Relaxed point defects in Zr6Si2O15 (Cm)

Each is one defect in a periodic cell, named by the atoms that it adds and removes. Nearby atoms may have rearranged, and its site needn't be the most stable one. Unless it was free, the lattice is the bulk crystal's, which may come from another functional.

One O vacancy (O74Si10Zr30), relaxed in r2SCAN:
114
Lattice="-10.5051 3.5197 -0.1826 -3.5017 -10.5591 -0.0609 -6.8408 -14.0788 10.3002" pbc="T T T"
O -10.451 -1.414 0.636
O -10.439 1.419 0.648
O -6.931 -9.133 0.736
O -10.441 -8.443 0.664
O -10.436 -5.615 0.666
O -6.939 -4.918 0.73
O -6.936 -2.091 0.744
O -3.438 -8.445 0.797
O -3.44 -5.613 0.79
O -3.441 -1.4 0.789
O -11.787 -3.517 1.405
O -4.779 -10.554 1.542
O -12.659 -7.037 1.51
O -8.286 -7.027 1.472
O -4.783 -3.508 1.542
O -8.292 0.003 1.464
O -9.155 -10.548 1.57
O -5.655 -7.035 1.634
O -9.159 -3.512 1.565
O -2.147 -3.51 1.678
Zr -12.228 -1.781 2.333
Zr -8.738 -12.334 2.423
Zr -12.234 -8.82 2.357
Zr -8.721 -8.753 2.419
Zr -8.742 -5.297 2.419
Zr -12.233 -5.245 2.363
Zr -8.716 -1.722 2.416
Zr -5.219 -12.279 2.486
Zr -5.238 -8.826 2.487
Zr -5.23 -5.239 2.476
O -10.515 -12.813 3.325
O -14.016 -11.881 3.25
O -14.013 -9.284 3.252
O -10.509 -8.374 3.326
O -10.518 -5.776 3.315
O -7.016 -11.889 3.39
O -7.019 -9.292 3.384
O -3.504 -5.751 3.425
O -7.018 -4.845 3.391
O -3.522 -8.362 3.464
O -8.355 -14.12 4.145
O -11.855 -10.609 4.078
O -8.354 -7.083 4.14
O -11.854 -3.566 4.064
O -4.868 -10.6 4.213
Si -13.819 -14.126 4.808
Si -6.811 -14.108 4.93
Si -10.315 -10.605 4.874
Si -6.814 -7.083 4.931
Si -13.861 -6.983 4.925
Zr -13.857 -3.513 4.936
Zr -10.359 -14.114 5.034
Zr -13.868 -10.585 4.961
Zr -10.374 -7.076 5.028
Zr -6.857 -10.595 5.092
O -10.435 -16.234 5.842
O -13.942 -15.532 5.781
O -13.973 -12.717 5.764
O -10.44 -12.015 5.843
O -10.445 -9.194 5.84
O -13.96 -8.505 5.779
O -6.941 -15.529 5.89
O -6.948 -12.707 5.902
O -6.944 -8.49 5.906
O -16.113 -14.168 6.591
O -11.752 -14.114 6.624
O -15.257 -10.612 6.562
O -11.762 -7.077 6.631
O -8.22 -17.671 6.662
O -12.602 -17.634 6.686
O -9.088 -14.128 6.747
O -12.595 -10.609 6.672
O -8.241 -10.597 6.696
O -5.568 -10.601 6.798
Zr -15.441 -15.854 7.526
Zr -11.973 -15.914 7.55
Zr -15.49 -12.421 7.463
Zr -11.995 -8.881 7.54
Zr -15.467 -8.823 7.496
Zr -11.994 -19.369 7.556
Zr -8.526 -19.427 7.634
Zr -8.465 -15.869 7.605
Zr -8.478 -12.398 7.616
Zr -11.968 -12.329 7.568
O -17.268 -16.294 8.331
O -17.253 -18.941 8.406
O -17.254 -11.901 8.381
O -13.772 -19.773 8.474
O -10.281 -18.922 8.53
O -10.247 -16.26 8.531
O -13.724 -15.4 8.477
O -13.766 -12.745 8.46
O -10.247 -11.885 8.522
O -6.751 -12.743 8.593
O -15.849 -21.118 9.23
O -19.356 -17.579 9.175
O -15.85 -14.09 9.213
O -11.671 -21.102 9.336
O -15.168 -17.55 9.275
O -12.347 -17.577 9.304
O -11.658 -14.042 9.331
O -15.171 -10.537 9.27
O -8.167 -17.592 9.367
O -8.836 -14.064 9.362
Si -17.268 -21.108 10.089
Zr -13.758 -21.112 10.137
Zr -17.266 -17.596 10.064
Si -17.27 -14.073 10.072
Zr -13.751 -14.064 10.14
Zr -17.258 -10.56 10.07
Si -10.269 -21.111 10.22
Si -13.765 -17.58 10.161
Zr -10.266 -17.585 10.203
Si -10.257 -14.064 10.217
